Relaxed point defects in NaHg2GaSe4 (I-4)

Each is one defect in a periodic cell, named by the atoms that it adds and removes. Nearby atoms may have rearranged, and its site needn't be the most stable one. Unless it was free, the lattice is the bulk crystal's, which may come from another functional.

One Se vacancy (Ga6Hg12Na6Se23, charge +2), relaxed in r2SCAN:
47
Lattice="3.0063 -9.019 -6.2433 3.0063 9.019 -6.2433 9.019 -3.0063 6.2433" pbc="T T T"
Hg 6.129 -2.892 -9.257
Se 7.704 1.528 -8.046
Se 7.569 -4.719 -7.859
Se 10.338 -1.273 -7.892
Se 4.434 4.686 -7.855
Se 4.513 -1.352 -7.835
Hg 6.21 0.169 -6.416
Na 9.079 -3.084 -6.235
Na 3.13 2.879 -6.21
Hg 5.836 -6.116 -6.133
Na 9.032 2.997 -6.122
Se 7.434 -7.653 -4.666
Se 4.622 -4.36 -4.566
Se 7.341 -1.595 -4.617
Se 7.297 4.534 -4.614
Se 4.611 7.684 -4.606
Se 10.716 -4.448 -4.456
Se 13.413 -1.656 -4.54
Se 10.667 1.461 -4.517
Se 4.788 1.429 -4.435
Ga 5.56 3.417 -3.52
Hg 9.402 -0.581 -3.445
Ga 6.016 -8.971 -3.192
Hg 2.921 -5.942 -3.187
Hg 8.96 -6.076 -3.124
Ga 6.017 -3.007 -3.13
Ga 12.116 -3.055 -3.041
Hg 2.86 -0.086 -3.045
Ga 11.94 2.897 -3.017
Se 10.23 4.161 -1.825
Se 10.615 -7.649 -1.682
Se 7.38 -4.403 -1.713
Se 4.706 -1.529 -1.709
Se 1.34 1.601 -1.654
Se 10.673 -1.813 -1.55
Na 6.295 0.268 -0.247
Na 11.817 5.843 -0.192
Hg 3.029 -2.779 -0.093
Hg 9.108 -9.047 0.001
Na 11.944 -5.93 0.04
Hg 8.86 -3.123 0.065
Hg 9.502 3.198 0.451
Se 7.627 -1.345 1.655
Se 10.225 -4.649 1.787
Se 10.553 1.301 1.822
Hg 5.848 -2.756 3.07
Ga 8.997 -0.009 3.16

One Se vacancy (Ga6Hg12Na6Se23, charge -2), relaxed in r2SCAN:
47
Lattice="3.0063 -9.019 -6.2433 3.0063 9.019 -6.2433 9.019 -3.0063 6.2433" pbc="T T T"
Hg 6.262 -3.297 -9.286
Ga 9.055 -0.004 -9.32
Se 4.515 -1.453 -7.981
Se 4.496 4.751 -7.971
Se 10.406 -1.46 -7.925
Se 7.624 1.308 -7.882
Na 3.032 -3.052 -6.27
Hg 6.134 -6.143 -6.203
Hg 5.942 -0.227 -6.17
Hg 11.945 -0.114 -6.173
Na 9.052 -3.009 -6.003
Se 4.476 1.655 -4.797
Se 7.327 4.559 -4.734
Se 10.892 -4.528 -4.565
Se 4.773 -4.42 -4.572
Se 7.506 -7.689 -4.507
Se 13.413 -1.596 -4.479
Se 4.641 7.61 -4.483
Se 7.46 -1.39 -4.368
Se 10.62 1.484 -4.4
Ga 6.049 2.914 -3.45
Hg 9.112 -5.859 -3.16
Hg 2.977 0.09 -3.203
Hg 3.096 -6.009 -3.093
Ga 6.091 -2.937 -3.148
Hg 8.1 1.413 -3.091
Ga 12.02 -3.036 -3.037
Se 10.529 -1.6 -1.867
Se 4.678 -1.488 -1.752
Se 7.44 -4.312 -1.673
Se 10.451 4.149 -1.681
Se 10.534 -7.743 -1.625
Se 1.408 1.558 -1.554
Se 4.929 4.115 -1.617
Na 11.776 0.183 -0.168
Hg 8.469 2.174 -0.24
Hg 9.225 -2.895 -0.052
Hg 3.011 -2.753 -0.094
Na 6.323 0.147 -0.144
Na 6.11 -6.041 0.024
Na 11.855 5.832 0.005
Se 10.379 -4.612 1.673
Se 7.739 -1.434 1.738
Se 10.384 1.435 1.9
Ga 8.976 -5.99 3.1
Hg 6.101 -3.086 3.103
Ga 9.063 -0.027 3.246

One Se vacancy (Ga6Hg12Na6Se23, charge -1, atomic moments summing to 0.6 μB), relaxed in r2SCAN:
47
Lattice="3.0063 -9.019 -6.2433 3.0063 9.019 -6.2433 9.019 -3.0063 6.2433" pbc="T T T"
Ga 9.042 -0.023 -9.356
Hg 6.096 -3.159 -9.295
Se 4.486 4.732 -7.954
Se 4.475 -1.443 -7.947
Se 10.389 -1.432 -7.911
Se 7.614 1.31 -7.93
Hg 6.059 -6.117 -6.206
Hg 6.088 -0.23 -6.196
Hg 11.93 -0.072 -6.155
Na 9.136 2.9 -6.213
Na 8.977 -2.983 -6.026
Se 4.555 1.57 -4.722
Se 7.347 4.463 -4.699
Se 7.463 -7.702 -4.57
Se 10.816 -4.566 -4.618
Se 4.752 -4.392 -4.565
Se 13.399 -1.602 -4.499
Se 4.667 7.554 -4.508
Se 7.488 -1.358 -4.302
Se 10.58 1.451 -4.316
Ga 5.961 2.972 -3.381
Hg 9.026 -5.911 -3.159
Hg 3.074 -5.987 -3.111
Ga 12.022 -3.07 -3.095
Ga 6.092 -2.925 -3.139
Hg 2.998 0.019 -3.137
Ga 11.982 3.003 -3.143
Hg 8.116 1.519 -2.746
Se 10.475 -1.687 -1.941
Se 10.52 -7.743 -1.679
Se 7.408 -4.356 -1.677
Se 4.725 -1.489 -1.678
Se 4.785 4.202 -1.651
Se 10.516 4.283 -1.701
Se 1.387 1.583 -1.613
Na 11.908 -0.051 -0.256
Na 6.409 0.31 -0.186
Hg 9.219 -2.975 -0.078
Hg 3.054 -2.82 -0.1
Hg 8.935 2.532 -0.128
Na 12.006 -6.089 -0.025
Na 11.946 5.893 0.039
Se 10.377 -4.624 1.693
Se 7.69 -1.452 1.654
Se 10.456 1.255 1.784
Hg 5.998 -3.012 3.071
Ga 8.986 -0.073 3.18

One Ga vacancy (Ga5Hg12Na6Se24, charge -3), loosely relaxed in r2SCAN:
47
Lattice="3.0063 -9.019 -6.2433 3.0063 9.019 -6.2433 9.019 -3.0063 6.2433" pbc="T T T"
Hg 6.451 -2.914 -9.204
Hg 5.886 2.895 -9.146
Se 4.434 -1.421 -8.055
Se 10.468 -1.36 -8.019
Se 7.578 1.293 -7.834
Se 4.5 4.768 -7.849
Na 9.024 -3.139 -6.388
Hg 5.988 -5.552 -6.252
Na 3.031 -3.023 -6.273
Hg 11.843 0.069 -6.28
Na 14.963 -3.033 -6.216
Hg 5.615 0.032 -6.199
Na 3.145 2.971 -6.152
Na 8.885 3.057 -6.076
Se 7.273 -7.486 -4.578
Se 10.76 -4.492 -4.638
Se 7.355 -1.694 -4.646
Se 13.306 -1.551 -4.552
Se 4.781 7.683 -4.626
Se 10.646 1.569 -4.479
Se 4.529 -4.429 -4.402
Se 4.845 1.635 -4.391
Se 7.159 4.412 -4.373
Hg 2.879 0.315 -3.401
Hg 9.032 -5.975 -3.251
Ga 11.981 -3.038 -3.172
Ga 6.022 -8.956 -3.107
Ga 6.025 -2.985 -3.12
Ga 12.048 2.979 -3.087
Hg 8.776 -0.095 -2.957
Se 7.395 1.79 -1.875
Se 4.624 -1.501 -1.83
Se 4.611 4.15 -1.811
Se 10.565 -7.657 -1.712
Se 7.376 -4.407 -1.669
Se 10.633 -1.662 -1.679
Se 10.614 4.267 -1.659
Se 1.351 1.689 -1.623
Na 6.022 0.184 -0.067
Hg 9.043 2.377 -0.068
Hg 3.628 -2.993 0.01
Hg 8.985 -3.026 -0.03
Se 10.363 -4.601 1.676
Se 7.642 -1.377 1.655
Se 10.484 1.412 1.838
Hg 6.093 -3.246 2.89
Ga 9.014 -0.012 3.144

One Ga vacancy (Ga5Hg12Na6Se24, charge -2, atomic moments summing to 0.7 μB), loosely relaxed in r2SCAN:
47
Lattice="3.0063 -9.019 -6.2433 3.0063 9.019 -6.2433 9.019 -3.0063 6.2433" pbc="T T T"
Hg 5.936 2.884 -9.185
Hg 6.235 -2.916 -9.093
Se 4.387 -1.351 -7.983
Se 10.484 -1.369 -7.94
Se 4.491 4.737 -7.87
Se 7.61 1.284 -7.832
Na 8.987 -3.185 -6.389
Hg 5.958 -5.609 -6.241
Na 3.01 -3.01 -6.233
Na 3.12 2.961 -6.166
Na 2.999 8.872 -6.221
Hg 5.77 0.014 -6.134
Na 8.811 3.09 -6.004
Se 7.281 -7.531 -4.586
Se 10.745 -4.517 -4.641
Se 7.4 -1.692 -4.614
Se 13.373 -1.608 -4.564
Se 10.721 1.585 -4.559
Se 4.802 7.571 -4.534
Se 4.547 -4.416 -4.394
Se 4.832 1.642 -4.405
Se 7.055 4.5 -4.258
Hg 2.913 0.297 -3.337
Hg 9 -5.982 -3.241
Ga 11.959 -3.033 -3.198
Ga 6.065 -8.992 -3.086
Ga 6.053 -2.993 -3.099
Hg 8.945 -0.01 -3.082
Se 7.447 1.887 -2.074
Se 4.668 -1.507 -1.786
Se 4.53 4.155 -1.832
Se 10.599 -7.636 -1.731
Se 10.613 -1.656 -1.702
Se 10.558 4.261 -1.7
Se 7.363 -4.438 -1.641
Se 1.319 1.66 -1.627
Na 6.089 0.295 -0.143
Hg 8.994 2.375 -0.12
Hg 9.015 -8.989 -0.043
Hg 3.506 -3.012 -0.039
Hg 8.961 -3.019 -0.034
Se 7.604 -1.357 1.618
Se 10.363 -4.559 1.697
Se 10.431 1.401 1.785
Hg 6.038 -3.12 2.941
Ga 9.049 -6.015 3.149
Ga 8.999 -0.035 3.124

One interstitial Se atom (Ga6Hg12Na6Se25, charge -2), loosely relaxed in r2SCAN:
49
Lattice="3.0063 -9.019 -6.2433 3.0063 9.019 -6.2433 9.019 -3.0063 6.2433" pbc="T T T"
Hg 5.838 -3.021 -9.41
Hg 5.535 3.216 -9.38
Ga 8.907 -0.087 -9.256
Se 7.186 1.531 -8.254
Se 4.344 -1.353 -7.963
Se 4.578 4.983 -7.757
Se 9.469 -0.316 -6.877
Na 9.081 2.606 -6.464
Na 3.187 2.996 -6.425
Hg 5.983 -5.639 -6.261
Na 9.123 -2.973 -6.307
Hg 6.072 0.125 -6.312
Na 3.212 -8.798 -6.242
Se 13.289 -1.565 -4.76
Se 7.072 -7.452 -4.64
Se 10.661 -4.524 -4.623
Se 7.295 -1.616 -4.559
Se 7.497 4.04 -4.602
Se 4.545 -4.277 -4.513
Se 4.575 1.494 -4.531
Se 10.873 1.674 -4.477
Se 4.511 7.56 -4.522
Hg 9.058 0.09 -3.407
Hg 8.822 -6.042 -3.251
Ga 12.054 -3.054 -3.292
Ga 5.977 2.899 -3.16
Ga 5.998 -2.998 -3.05
Hg 3.044 -0.175 -3.03
Ga 12.061 3.033 -2.988
Hg 9.102 5.676 -2.828
Se 10.62 -7.79 -1.961
Se 10.71 -1.613 -1.921
Se 1.596 1.761 -1.757
Se 4.672 4.447 -1.804
Se 7.354 1.504 -1.716
Se 7.463 -4.367 -1.65
Se 4.738 -1.595 -1.532
Se 10.731 4.34 -1.425
Hg 9.003 -9.276 -0.514
Na 11.902 -6.129 -0.153
Hg 9.424 -3.05 -0.155
Hg 8.922 2.823 -0.065
Na 6.131 0.054 0.33
Hg 3.529 -2.775 0.577
Se 8.002 -1.672 1.528
Se 10.451 1.336 1.549
Se 10.467 -4.692 1.727
Se 4.997 -1.234 2.61
Ga 9.137 -0.159 2.929

One interstitial Se atom (Ga6Hg12Na6Se25, charge -1, atomic moments summing to 0.7 μB), loosely relaxed in r2SCAN:
49
Lattice="3.0063 -9.019 -6.2433 3.0063 9.019 -6.2433 9.019 -3.0063 6.2433" pbc="T T T"
Hg 5.938 -2.997 -9.421
Hg 5.509 3.22 -9.438
Ga 8.851 0.153 -9.295
Se 7.162 1.596 -8.201
Se 4.381 -1.354 -8.006
Se 4.615 4.974 -7.776
Se 9.574 -0.342 -7.048
Na 9.134 2.556 -6.458
Na 9.157 -2.973 -6.404
Na 3.165 3.024 -6.443
Hg 5.911 -5.687 -6.265
Hg 6.06 0.075 -6.323
Se 13.336 -1.623 -4.749
Se 7.462 3.985 -4.653
Se 7.131 -7.439 -4.587
Se 10.637 -4.492 -4.632
Se 7.335 -1.633 -4.623
Se 4.555 1.483 -4.563
Se 4.536 -4.276 -4.534
Se 10.892 1.611 -4.486
Se 4.717 7.556 -4.482
Hg 9.061 0.055 -3.405
Ga 12.027 -3.05 -3.265
Hg 8.89 -6.001 -3.19
Ga 5.938 2.865 -3.161
Ga 5.996 -2.973 -3.11
Hg 2.967 -0.101 -3.075
Ga 12.057 2.983 -2.978
Hg 9.056 5.369 -2.881
Se 10.669 -1.63 -1.875
Se 10.648 -7.661 -1.848
Se 4.652 4.388 -1.783
Se 7.384 -4.371 -1.668
Se 7.366 1.497 -1.749
Se 1.5 1.747 -1.706
Se 4.715 -1.556 -1.611
Se 10.718 4.217 -1.386
Hg 9.103 -9.245 -0.409
Hg 9.21 -3.042 -0.18
Na 11.909 -5.954 -0.057
Na 0.222 0.061 0.02
Hg 8.87 2.755 0.012
Na 6.027 0.093 0.231
Hg 3.649 -2.798 0.478
Se 7.895 -1.493 1.569
Se 10.476 1.346 1.596
Se 10.324 -4.59 1.746
Se 5.299 -1.33 2.754
Ga 9.102 -0.032 3.022

One interstitial Hg atom (Ga6Hg13Na6Se24, charge +2), loosely relaxed in r2SCAN:
49
Lattice="3.0063 -9.019 -6.2433 3.0063 9.019 -6.2433 9.019 -3.0063 6.2433" pbc="T T T"
Na 5.956 0.116 -12.349
Hg 5.966 -3.186 -9.388
Ga 8.914 -0.252 -9.344
Se 10.463 -1.552 -8.024
Se 4.42 -1.343 -7.987
Se 4.492 4.58 -7.98
Se 7.629 -4.675 -7.924
Se 7.677 1.257 -7.922
Hg 5.998 -6.096 -6.438
Na 3.27 -3.295 -6.319
Hg 5.931 0.027 -6.27
Na 8.877 -2.943 -6.193
Hg 11.511 -0.047 -6.196
Se 7.218 -7.88 -4.654
Se 10.902 -4.206 -4.734
Se 13.363 -1.316 -4.595
Se 4.625 1.67 -4.623
Se 7.26 4.492 -4.58
Se 4.511 7.488 -4.555
Se 4.888 -4.513 -4.463
Se 7.309 -1.481 -4.509
Se 10.593 1.73 -4.549
Hg 10.715 -6.112 -3.167
Ga 12.222 -2.829 -3.16
Hg 3.189 -0.067 -3.219
Ga 6.004 3.01 -3.163
Hg 3.159 -6.047 -3.11
Hg 7.544 -6.03 -3.066
Ga 5.998 -2.872 -3.052
Hg 9.049 0.006 -3.143
Se 10.899 4.454 -1.795
Se 10.726 -1.562 -1.734
Se 1.498 1.421 -1.734
Se 7.422 1.676 -1.73
Se 10.676 -8.044 -1.596
Se 4.641 -1.563 -1.581
Se 7.466 -4.091 -1.522
Hg 9.078 3.215 -0.438
Hg 2.891 -2.92 -0.096
Na 5.904 -5.897 -0.015
Hg 9.576 -3.001 0.108
Na 6.249 0.006 0.087
Na 11.932 0.207 0.075
Se 10.671 -4.8 1.614
Se 7.838 -1.601 1.609
Se 10.122 1.492 1.733
Hg 6.136 -3.199 2.906
Ga 9.19 -6.068 3.05
Ga 9.132 -0.247 3.111

One interstitial Ga atom (Ga7Hg12Na6Se24, charge +3), loosely relaxed in r2SCAN:
49
Lattice="3.0063 -9.019 -6.2433 3.0063 9.019 -6.2433 9.019 -3.0063 6.2433" pbc="T T T"
Na 6.046 0.104 -12.294
Hg 6.297 -3.228 -9.479
Hg 5.831 3.084 -9.406
Ga 8.921 -0.166 -9.323
Se 4.279 -1.495 -8.221
Se 10.619 -1.331 -8.08
Se 7.358 1.172 -8.05
Se 4.397 4.68 -7.885
Se 7.629 -4.749 -7.842
Na 8.8 2.976 -6.471
Na 9.1 -2.925 -6.403
Hg 5.827 -5.993 -6.301
Na 3.087 -3.252 -6.227
Hg 11.427 0.057 -6.069
Hg 6.343 0.141 -5.898
Se 7.127 -7.798 -4.69
Se 13.248 -1.401 -4.703
Se 10.646 -4.491 -4.58
Se 4.606 1.584 -4.56
Se 7.33 4.356 -4.559
Se 4.68 7.478 -4.618
Se 7.488 -1.711 -4.499
Se 10.473 1.828 -4.49
Se 4.725 -4.495 -4.408
Ga 12.016 -2.859 -3.281
Ga 11.832 -6.023 -3.151
Hg 8.008 -6.086 -3.119
Hg 3.078 -0.084 -3.086
Hg 9.019 0.012 -3.072
Ga 5.966 2.964 -3.124
Ga 6.034 -2.989 -3.037
Se 10.537 -7.648 -1.972
Se 10.703 -1.577 -1.732
Se 1.412 1.547 -1.715
Se 7.363 1.612 -1.689
Se 10.811 4.528 -1.699
Se 4.716 -1.584 -1.616
Se 7.489 -4.232 -1.527
Hg 8.898 3.318 -0.503
Hg 3.134 -3.02 -0.075
Hg 9.485 -3.067 0.035
Na 11.967 0.103 0.07
Na 6.148 0.018 0.174
Se 7.817 -1.59 1.567
Se 10.562 -4.738 1.704
Se 10.183 1.522 1.72
Hg 6.16 -3.206 2.849
Ga 9.077 -5.995 3.131
Ga 9.012 -0.201 3.094

One interstitial Ga atom (Ga7Hg12Na6Se24, charge +1), loosely relaxed in r2SCAN:
49
Lattice="3.0063 -9.019 -6.2433 3.0063 9.019 -6.2433 9.019 -3.0063 6.2433" pbc="T T T"
Na 6.047 -0.002 -12.427
Ga 8.921 -0.142 -9.365
Hg 5.975 -3.029 -9.234
Se 10.384 -1.465 -7.952
Se 7.622 1.328 -7.96
Se 4.324 4.539 -7.989
Se 4.436 -1.281 -7.86
Se 7.664 -4.617 -7.84
Na 3.094 -3.068 -6.259
Hg 5.83 5.871 -6.273
Hg 6.205 -6.083 -6.195
Hg 11.877 -0.102 -6.226
Hg 5.995 0.115 -6.198
Na 8.987 -2.932 -6.069
Se 7.371 -7.864 -4.566
Se 4.761 -4.512 -4.577
Se 13.394 -1.553 -4.57
Se 10.622 1.614 -4.613
Se 7.325 4.43 -4.58
Se 4.658 1.666 -4.478
Se 4.575 7.474 -4.534
Se 10.715 -4.381 -4.441
Se 7.313 -1.482 -4.448
Hg 3.053 -6.023 -3.159
Ga 6.017 -3.047 -3.144
Ga 12.115 -2.928 -3.088
Hg 3.093 -0.055 -3.125
Hg 9.038 0.06 -3.063
Ga 6.038 3.055 -3.053
Hg 8.627 -6.356 -2.733
Se 10.806 4.617 -1.972
Se 7.497 -4.3 -1.654
Se 4.511 -1.835 -1.699
Se 10.694 -1.559 -1.669
Se 10.615 -7.797 -1.578
Se 1.537 1.576 -1.621
Se 7.61 1.876 -1.631
Na 6.066 -0.11 -0.32
Hg 9.074 3.943 -0.279
Na 5.963 -5.962 -0.047
Hg 9.256 -2.99 0.013
Na 11.893 0.14 0.197
Ga 7.558 1.809 1.411
Se 7.774 -1.356 1.622
Se 10.465 -4.655 1.664
Se 10.17 1.57 1.833
Hg 5.947 -2.855 2.844
Ga 9.056 -6.077 3.026
Ga 9.131 -0.115 3.254

One interstitial Ga atom (Ga7Hg12Na6Se24, charge +2, atomic moments summing to 0.7 μB), loosely relaxed in r2SCAN:
49
Lattice="3.0063 -9.019 -6.2433 3.0063 9.019 -6.2433 9.019 -3.0063 6.2433" pbc="T T T"
Ga 8.896 -0.154 -9.352
Hg 5.981 2.992 -9.37
Hg 5.992 -2.953 -9.172
Se 7.634 1.368 -7.961
Se 10.344 -1.461 -7.914
Se 4.272 4.521 -7.932
Se 7.563 -4.645 -7.799
Se 4.47 -1.279 -7.785
Na 3.073 -3.11 -6.298
Na 3.113 -8.929 -6.156
Hg 5.984 -6.089 -6.188
Hg 11.806 -0.053 -6.179
Hg 6.083 0.215 -6.161
Hg 5.842 5.792 -6.229
Na 8.892 -2.964 -6.061
Na 2.933 3.039 -5.972
Se 7.269 -7.915 -4.668
Se 13.341 -1.573 -4.557
Se 4.688 -4.494 -4.532
Se 10.763 -4.406 -4.535
Se 10.552 1.63 -4.545
Se 7.324 4.376 -4.5
Se 4.569 7.451 -4.537
Se 7.289 -1.476 -4.392
Se 4.72 1.612 -4.346
Ga 6.047 -3.118 -3.096
Hg 3.122 -0.209 -3.143
Hg 9.181 -0.147 -3.109
Ga 12.153 -2.96 -3.013
Hg 8.662 -6.544 -2.925
Ga 6.04 3.065 -2.911
Se 10.922 4.822 -2.114
Se 7.624 -4.416 -1.774
Se 1.539 1.547 -1.734
Se 10.572 -7.84 -1.587
Se 4.541 -1.926 -1.635
Se 10.712 -1.663 -1.577
Se 7.775 1.977 -1.486
Na 6.003 0.023 -0.439
Hg 9.244 4.388 -0.359
Na 5.994 -5.883 -0.064
Hg 9.109 -3.05 0.068
Ga 7.859 2.049 1.131
Se 7.675 -1.275 1.52
Se 10.446 -4.706 1.64
Se 10.141 1.507 1.836
Hg 5.842 -2.73 2.743
Ga 9.051 -6.081 3.067
Ga 9.032 -0.169 3.238

Se in place of one Na atom (Ga6Hg12Na5Se25, charge +1), loosely relaxed in r2SCAN:
48
Lattice="3.0063 -9.019 -6.2433 3.0063 9.019 -6.2433 9.019 -3.0063 6.2433" pbc="T T T"
Se 7.497 -1.198 -10.738
Hg 6.041 -2.919 -9.36
Hg 6.073 2.913 -9.265
Ga 8.996 -0.051 -9.243
Se 4.406 -1.364 -7.867
Se 4.472 4.686 -7.919
Se 10.385 -1.432 -7.839
Se 7.692 1.382 -7.794
Na 8.825 -3.153 -6.308
Hg 12.043 -0.088 -6.202
Hg 6.006 0.027 -6.237
Na 3.053 3.059 -6.185
Hg 5.727 6.229 -6.151
Na 8.989 3.13 -6.07
Hg 6.101 -6.056 -5.925
Se 10.731 1.603 -4.556
Se 7.14 4.523 -4.567
Se 7.432 -7.746 -4.459
Se 4.636 -4.423 -4.468
Se 10.632 -4.314 -4.516
Se 7.344 -1.613 -4.518
Se 13.44 -1.602 -4.485
Se 4.669 1.556 -4.498
Hg 3.281 -0.375 -3.297
Hg 9.116 -0.103 -3.24
Hg 9.078 -6.028 -3.115
Ga 12.068 -2.992 -3.054
Ga 5.999 3.007 -3.068
Ga 6.058 -3.05 -3.045
Se 10.535 4.418 -1.959
Se 1.372 1.518 -1.87
Se 7.661 1.806 -1.802
Se 10.576 -7.741 -1.697
Se 7.463 -4.432 -1.666
Se 10.673 -1.607 -1.654
Se 4.358 4.165 -1.701
Se 4.673 -1.736 -1.548
Na 6.088 0.222 -0.188
Hg 9.01 -2.957 -0.074
Na 12.024 -6.117 -0.026
Hg 8.942 3.055 0.167
Se 10.388 -4.59 1.613
Se 7.611 -1.359 1.553
Se 10.373 1.448 1.724
Hg 5.799 -2.787 2.844
Ga 8.941 -0.001 3.048
Ga 9.149 -6.051 3.076
Se 8.628 -2.724 5.434

Se in place of one Na atom (Ga6Hg12Na5Se25, charge +3), loosely relaxed in r2SCAN:
48
Lattice="3.0063 -9.019 -6.2433 3.0063 9.019 -6.2433 9.019 -3.0063 6.2433" pbc="T T T"
Hg 5.9 -3.008 -9.371
Ga 8.908 0.061 -9.409
Se 4.447 -1.322 -7.961
Se 7.542 1.407 -7.977
Se 4.418 4.606 -7.958
Se 10.242 -1.31 -7.908
Na 8.884 -3.126 -6.321
Hg 6 0.053 -6.229
Na 3.019 2.98 -6.208
Na 8.939 3.005 -6.14
Hg 6.084 -5.94 -5.99
Se 13.294 -1.538 -4.699
Se 4.633 7.539 -4.699
Se 7.39 -7.702 -4.584
Se 4.615 -4.311 -4.562
Se 7.362 -1.599 -4.583
Se 10.578 -4.39 -4.533
Se 4.687 1.596 -4.495
Se 10.698 1.674 -4.454
Se 7.31 4.518 -4.455
Hg 3.046 -5.982 -3.193
Ga 12.043 -3.062 -3.165
Hg 3.278 -0.273 -3.245
Hg 9.054 -0.108 -3.23
Hg 8.945 -6.042 -3.119
Ga 6.062 -3.005 -3.105
Ga 6.007 3.022 -3.047
Se 10.7 -1.63 -1.757
Se 7.687 1.817 -1.803
Se 10.581 -7.658 -1.692
Se 7.389 -4.429 -1.676
Se 4.404 4.249 -1.728
Se 4.758 -1.648 -1.58
Se 1.346 1.51 -1.553
Se 10.643 4.458 -1.538
Hg 3.135 -3.193 -0.175
Hg 9.063 -3.022 -0.194
Hg 8.82 -8.814 -0.116
Na 6.23 0.197 -0.101
Na 11.957 -5.931 -0.036
Hg 8.853 2.858 0.321
Se 7.677 -1.473 1.623
Se 10.364 -4.478 1.713
Se 10.351 1.253 1.793
Hg 5.828 -2.668 2.985
Ga 9.15 -5.949 3.143
Ga 8.864 -0.094 3.163
Se 8.985 -3.001 6.103

Se in place of one Na atom (Ga6Hg12Na5Se25, charge -1), loosely relaxed in r2SCAN:
48
Lattice="3.0063 -9.019 -6.2433 3.0063 9.019 -6.2433 9.019 -3.0063 6.2433" pbc="T T T"
Se 7.49 -1.176 -10.876
Hg 6.119 -2.876 -9.353
Ga 9 -0.056 -9.361
Hg 6.054 2.867 -9.39
Se 10.402 -1.54 -8.071
Se 4.487 4.713 -8.111
Se 7.537 -4.653 -7.861
Se 4.459 -1.267 -7.855
Se 7.693 1.342 -7.861
Na 3.192 -3.191 -6.372
Hg 5.925 -6.144 -6.266
Hg 12.071 -0.425 -6.314
Na 9.029 -3.029 -6.167
Na 3.14 3.291 -6.152
Hg 6.055 0.035 -6.142
Na 8.997 3.028 -6.068
Se 10.842 1.397 -4.767
Se 7.11 4.533 -4.697
Se 13.5 -1.786 -4.56
Se 7.374 -7.645 -4.522
Se 4.748 -4.458 -4.476
Se 4.685 1.663 -4.477
Se 7.429 -1.509 -4.423
Se 10.44 -4.304 -4.143
Ga 6.03 -2.96 -3.059
Ga 12.024 -2.877 -2.972
Hg 3.004 0.132 -3.022
Hg 9.028 0.266 -3.019
Ga 6.035 3.099 -3.049
Hg 8.837 -6.12 -2.893
Se 10.294 3.967 -2.67
Se 10.54 -7.798 -1.624
Se 4.617 -1.577 -1.649
Se 10.709 -1.399 -1.596
Se 7.577 1.979 -1.568
Se 7.379 -4.293 -1.531
Se 1.232 1.447 -1.518
Se 10.752 5.035 -0.615
Hg 9.215 -2.994 -0.066
Hg 2.736 -2.744 -0.086
Na 6.118 0.167 -0.091
Hg 9.155 3.403 0.61
Se 10.675 -4.564 1.497
Se 7.808 -1.311 1.558
Se 10.396 1.416 1.893
Hg 5.938 -2.821 2.582
Ga 9.265 -6.074 2.727
Ga 9.044 -0.063 3.246

Se in place of one Na atom (Ga6Hg12Na5Se25, charge +2, atomic moments summing to 0.7 μB), loosely relaxed in r2SCAN:
48
Lattice="3.0063 -9.019 -6.2433 3.0063 9.019 -6.2433 9.019 -3.0063 6.2433" pbc="T T T"
Hg 5.88 -2.917 -9.358
Ga 8.943 -0.014 -9.302
Hg 5.98 2.975 -9.339
Se 7.615 1.411 -7.901
Se 4.435 4.703 -7.943
Se 10.313 -1.386 -7.848
Se 4.405 -1.328 -7.841
Na 8.837 -3.16 -6.32
Hg 12.002 -0.093 -6.203
Hg 6.072 0.046 -6.221
Na 3.075 3.08 -6.164
Na 8.946 3.053 -6.107
Hg 6.213 -5.95 -5.865
Se 10.733 1.626 -4.558
Se 7.437 -7.784 -4.513
Se 4.633 -4.394 -4.483
Se 7.372 -1.606 -4.527
Se 13.398 -1.647 -4.537
Se 4.723 1.595 -4.508
Se 7.227 4.523 -4.522
Se 4.557 7.639 -4.536
Se 10.534 -4.317 -4.425
Hg 3.261 -0.279 -3.323
Hg 9.168 -0.131 -3.27
Ga 6.05 -3.021 -3.062
Hg 8.968 -6.084 -3.041
Ga 12.043 -3.005 -3.043
Ga 6.001 3.046 -3.04
Se 1.388 1.519 -1.853
Se 7.749 1.883 -1.845
Se 10.61 4.49 -1.842
Se 10.554 -7.768 -1.678
Se 4.33 4.201 -1.726
Se 7.406 -4.421 -1.646
Se 4.698 -1.65 -1.594
Se 10.693 -1.585 -1.638
Na 6.177 0.263 -0.235
Hg 9.028 -2.988 -0.117
Na 12.012 -6.114 -0.05
Hg 2.934 -2.909 -0.017
Hg 8.695 2.941 0.342
Se 7.593 -1.398 1.534
Se 10.407 -4.563 1.597
Se 10.317 1.382 1.739
Hg 5.788 -2.718 2.908
Ga 9.147 -5.995 3.046
Ga 8.861 -0.046 3.047
Se 8.975 -2.973 5.598

Se in place of one Hg atom (Ga6Hg11Na6Se25, charge +2), relaxed in r2SCAN:
48
Lattice="3.0063 -9.019 -6.2433 3.0063 9.019 -6.2433 9.019 -3.0063 6.2433" pbc="T T T"
Hg 6.072 -3.014 -9.383
Se 5.933 3.018 -8.939
Se 4.347 4.857 -7.969
Se 4.427 -1.446 -7.877
Se 10.538 -1.273 -7.949
Se 7.694 1.14 -7.902
Hg 6.165 -6.566 -6.581
Na 9.026 -2.964 -6.339
Hg 5.991 -0.094 -6.197
Na 8.974 2.924 -6.199
Na 3.07 3.054 -6.245
Na 3.201 -3.232 -6.058
Na 14.877 -2.856 -6.035
Se 10.923 -4.174 -4.683
Se 7.185 -1.884 -4.555
Se 4.668 1.538 -4.567
Se 4.658 7.631 -4.588
Se 7.442 -7.491 -4.526
Se 10.596 1.467 -4.501
Se 7.376 4.432 -4.534
Se 4.511 -4.912 -4.173
Se 13.478 -1.17 -4.199
Hg 9.179 -5.638 -3.265
Hg 2.871 -0.049 -3.311
Ga 6.107 -9.068 -3.215
Ga 6.011 2.988 -3.156
Hg 8.799 -0.261 -3.106
Hg 9.056 6 -3.044
Ga 5.874 -3.119 -2.922
Ga 12.118 -2.968 -2.945
Se 10.721 -7.436 -1.856
Se 1.239 1.526 -1.795
Se 7.469 1.641 -1.759
Se 4.504 -1.6 -1.71
Se 4.577 4.285 -1.695
Se 10.703 4.406 -1.691
Se 7.428 -4.427 -1.631
Se 10.605 -1.616 -1.648
Hg 8.864 -8.375 -0.346
Hg 9.106 2.956 -0.096
Hg 8.966 -2.931 -0.018
Na 6.009 0.043 -0.034
Hg 3.11 -2.956 0.073
Se 10.339 -4.676 1.503
Se 7.617 -1.404 1.659
Se 10.406 1.443 1.662
Ga 8.93 -5.95 2.967
Ga 8.995 0.033 3.011
